Relaxed structures: Fm-3m BaTe(100) on R-3m RbDyO2(0001)

5 cells of BaTe(100) on 12 of RbDyO2(0001), with [001] along [1-210]; the film is strained by +2.6% and −1.2% in the plane and +0.1% along its normal. The learned potential PET-MAD placed the film on the substrate, for up to three pairs of terminations. DFT then relaxed up to 6 Å on each side of the interface, with the rest of the substrate held and the rest of the film rigid, and the same atoms of each slab alone.

The interface (30 Ba, 36 Dy, 72 O, 36 Rb and 30 Te atoms), relaxed in r2SCAN+rVV10:
204
Lattice="-6.9329 0 0 3.4664 -18.0121 0 0 0 53.76" pbc="T T F"
Rb -1.863 -15.088 6.728
Rb -3.596 -12.085 6.728
Rb 1.603 -9.084 6.728
Rb -0.13 -6.082 6.728
Rb -1.863 -3.079 6.728
Rb -3.597 -0.077 6.728
O -0.069 -16.048 8.563
O -1.802 -13.046 8.563
O -3.535 -10.044 8.563
O -5.268 -7.042 8.563
O -0.069 -4.04 8.563
O -1.802 -1.038 8.563
O -3.426 -15.984 8.674
O 1.774 -12.982 8.674
O 0.041 -9.98 8.674
O -1.693 -6.978 8.674
O -3.426 -3.976 8.674
O -5.159 -0.974 8.674
Dy 1.74 -17.006 9.658
Dy 0.006 -14.003 9.658
Dy -1.727 -11.001 9.658
Dy -3.46 -7.999 9.658
Dy -5.193 -4.997 9.658
Dy 0.006 -1.995 9.658
Dy -1.749 -17.018 9.805
Dy -3.482 -14.016 9.805
Dy 1.717 -11.014 9.805
Dy -0.016 -8.012 9.805
Dy -1.749 -5.01 9.805
Dy -3.483 -2.008 9.805
O 0.02 -17.997 10.926
O -1.713 -14.995 10.926
O 1.693 -15.031 10.874
O -3.446 -11.993 10.926
O -0.04 -12.029 10.874
O -5.179 -8.991 10.926
O -1.773 -9.027 10.874
O -3.506 -6.024 10.874
O 0.02 -5.989 10.926
O -5.239 -3.022 10.874
O -1.713 -2.987 10.926
O -0.04 -0.021 10.874
Rb -3.466 -16.011 12.973
Rb 0 -16.011 12.973
Rb -1.733 -13.009 12.973
Rb 1.733 -13.009 12.973
Rb -3.466 -10.007 12.973
Rb 0 -10.007 12.973
Rb -5.2 -7.005 12.973
Rb -1.733 -7.005 12.973
Rb -3.466 -4.003 12.973
Rb 0 -4.003 12.973
Rb -5.2 -1.001 12.973
Rb -1.733 -1.001 12.973
O -1.733 -17.012 15.066
O 1.733 -17.012 15.066
O -3.466 -14.01 15.066
O 0 -14.01 15.066
O -1.733 -11.007 15.066
O 1.733 -11.007 15.066
O -3.466 -8.005 15.066
O 0 -8.005 15.066
O -5.2 -5.003 15.066
O -1.733 -5.003 15.066
O -3.466 -2.001 15.066
O 0 -2.001 15.066
Dy -1.733 -15.01 16.21
Dy 1.733 -15.01 16.21
Dy -3.466 -12.008 16.21
Dy 0 -12.008 16.21
Dy -1.733 -9.006 16.21
Dy 1.733 -9.006 16.21
Dy -3.466 -6.004 16.21
Dy 0 -6.004 16.21
Dy -5.2 -3.002 16.21
Dy -1.733 -3.002 16.21
Dy -3.466 0 16.21
Dy 0 0 16.21
O -3.466 -16.011 17.355
O 0 -16.011 17.355
O -1.733 -13.009 17.355
O 1.733 -13.009 17.355
O -3.466 -10.007 17.355
O 0 -10.007 17.355
O -5.2 -7.005 17.355
O -1.733 -7.005 17.355
O -3.466 -4.003 17.355
O 0 -4.003 17.355
O -5.2 -1.001 17.355
O -1.733 -1.001 17.355
Rb -1.733 -17.012 19.448
Rb 1.733 -17.012 19.448
Rb -3.466 -14.01 19.448
Rb 0 -14.01 19.448
Rb -1.733 -11.007 19.448
Rb 1.733 -11.007 19.448
Rb -3.466 -8.005 19.448
Rb 0 -8.005 19.448
Rb -5.2 -5.003 19.448
Rb -1.733 -5.003 19.448
Rb -3.466 -2.001 19.448
Rb 0 -2.001 19.448
O -1.769 -15.03 21.515
O -3.496 -12.027 21.508
O 1.706 -9.024 21.503
O -0.029 -6.019 21.505
O -1.763 -3.016 21.506
O -3.499 -0.019 21.509
O -3.437 -17.989 21.572
O 1.771 -14.99 21.578
O 0.041 -11.987 21.573
O -1.69 -8.986 21.563
O -3.428 -5.985 21.555
O -5.171 -2.979 21.559
Dy 0.007 -16.007 22.622
Dy -1.722 -13.006 22.616
Dy -3.453 -10.002 22.6
Dy -5.19 -6.998 22.603
Dy 0.007 -3.995 22.614
Dy -1.727 -0.994 22.618
Dy -3.484 -4.014 22.749
Dy -3.486 -16.019 22.781
Dy 1.72 -13.018 22.774
Dy -0.008 -10.014 22.771
Dy -1.743 -7.014 22.757
Dy -5.223 -1.009 22.756
O -0.052 -14.039 23.747
O -1.784 -11.033 23.746
O -3.511 -8.031 23.739
O -5.245 -5.033 23.738
O 1.67 -17.048 23.762
O -0.056 -2.035 23.757
O -1.668 -16.978 23.866
O -3.394 -13.965 23.876
O 1.814 -10.958 23.87
O 0.075 -7.967 23.858
O -1.676 -4.966 23.854
O -3.409 -1.967 23.857
Rb 0.119 -5.935 25.644
Rb 0.061 -18.008 25.654
Rb -1.606 -14.941 25.676
Rb -3.327 -11.895 25.652
Rb -5.01 -8.897 25.651
Rb -1.672 -2.961 25.652
Te -3.038 -16.681 29.425
Te 0.31 -13.105 29.434
Te -3.2 -9.517 29.391
Te 0.342 -5.894 29.435
Te -3.04 -2.263 29.392
Ba 0.265 -9.534 29.541
Ba -3.127 -5.898 29.503
Ba 0.43 -2.25 29.52
Ba 0.426 -16.665 29.592
Ba -3.155 -13.113 29.609
Te -3.118 -5.891 32.933
Ba -3.083 -2.294 32.947
Te 0.383 -2.287 32.941
Ba -3.084 -16.704 32.966
Te 0.382 -16.699 32.975
Te -3.129 -13.094 32.983
Ba 0.337 -13.092 32.971
Ba -3.147 -9.486 32.95
Te 0.32 -9.494 32.951
Ba 0.349 -5.889 32.956
Te -3.112 -16.698 36.461
Ba 0.354 -16.698 36.461
Ba -3.112 -13.096 36.461
Te 0.354 -13.096 36.461
Te -3.112 -9.493 36.461
Ba 0.354 -9.493 36.461
Ba -3.112 -5.891 36.461
Te 0.354 -5.891 36.461
Te -3.112 -2.288 36.461
Ba 0.354 -2.288 36.461
Ba -3.112 -16.698 39.975
Te 0.354 -16.698 39.975
Te -3.112 -13.096 39.975
Ba 0.354 -13.096 39.975
Ba -3.112 -9.493 39.975
Te 0.354 -9.493 39.975
Te -3.112 -5.891 39.975
Ba 0.354 -5.891 39.975
Ba -3.112 -2.288 39.975
Te 0.354 -2.288 39.975
Te -3.108 -16.695 43.469
Ba 0.357 -16.694 43.493
Ba -3.11 -13.092 43.493
Te 0.358 -13.093 43.469
Te -3.108 -9.491 43.469
Ba 0.357 -9.489 43.493
Ba -3.11 -5.887 43.493
Te 0.358 -5.888 43.469
Te -3.108 -2.286 43.469
Ba 0.357 -2.284 43.493
Ba -3.11 -16.696 46.885
Ba 0.356 -13.094 46.885
Ba -3.11 -9.491 46.885
Ba 0.356 -5.889 46.885
Ba -3.11 -2.286 46.885
Te 0.358 -16.694 46.968
Te -3.109 -13.092 46.968
Te 0.358 -9.49 46.968
Te -3.109 -5.887 46.968
Te 0.358 -2.285 46.968

The strained slab of Fm-3m BaTe(100) alone (30 Ba and 30 Te atoms), relaxed in r2SCAN+rVV10:
60
Lattice="-6.9329 0 0 3.4664 -18.0121 0 0 0 30.72" pbc="T T F"
Te -3.114 -16.696 6.614
Te 0.352 -13.095 6.611
Te -3.116 -9.491 6.611
Te 0.352 -5.89 6.606
Te -3.115 -2.287 6.609
Ba 0.351 -16.7 6.694
Ba -3.117 -13.098 6.694
Ba 0.352 -9.496 6.691
Ba -3.117 -5.893 6.692
Ba 0.351 -2.29 6.694
Ba -3.117 -16.701 10.086
Te 0.35 -16.696 10.11
Te -3.116 -13.097 10.11
Ba 0.349 -13.102 10.085
Ba -3.118 -9.497 10.086
Te 0.349 -9.496 10.11
Te -3.117 -5.89 10.11
Ba 0.348 -5.896 10.085
Ba -3.116 -2.292 10.087
Te 0.35 -2.289 10.111
Te -3.118 -16.701 13.607
Ba 0.349 -16.701 13.607
Ba -3.118 -13.099 13.607
Te 0.349 -13.099 13.607
Te -3.118 -9.496 13.607
Ba 0.349 -9.496 13.607
Ba -3.118 -5.894 13.607
Te 0.349 -5.894 13.607
Te -3.118 -2.292 13.607
Ba 0.349 -2.292 13.607
Ba -3.118 -16.701 17.12
Te 0.349 -16.701 17.12
Te -3.118 -13.099 17.12
Ba 0.349 -13.099 17.12
Ba -3.118 -9.496 17.12
Te 0.349 -9.496 17.12
Te -3.118 -5.894 17.12
Ba 0.349 -5.894 17.12
Ba -3.118 -2.292 17.12
Te 0.349 -2.292 17.12
Te -3.114 -16.699 20.614
Ba 0.351 -16.697 20.639
Ba -3.115 -13.095 20.639
Te 0.352 -13.096 20.614
Te -3.114 -9.494 20.614
Ba 0.351 -9.492 20.639
Ba -3.115 -5.89 20.639
Te 0.353 -5.891 20.614
Te -3.114 -2.289 20.614
Ba 0.351 -2.288 20.639
Ba -3.116 -16.699 24.03
Ba 0.351 -13.097 24.03
Ba -3.116 -9.494 24.03
Ba 0.351 -5.892 24.03
Ba -3.116 -2.289 24.03
Te 0.352 -16.698 24.113
Te -3.114 -13.095 24.113
Te 0.352 -9.493 24.113
Te -3.114 -5.89 24.113
Te 0.352 -2.288 24.113
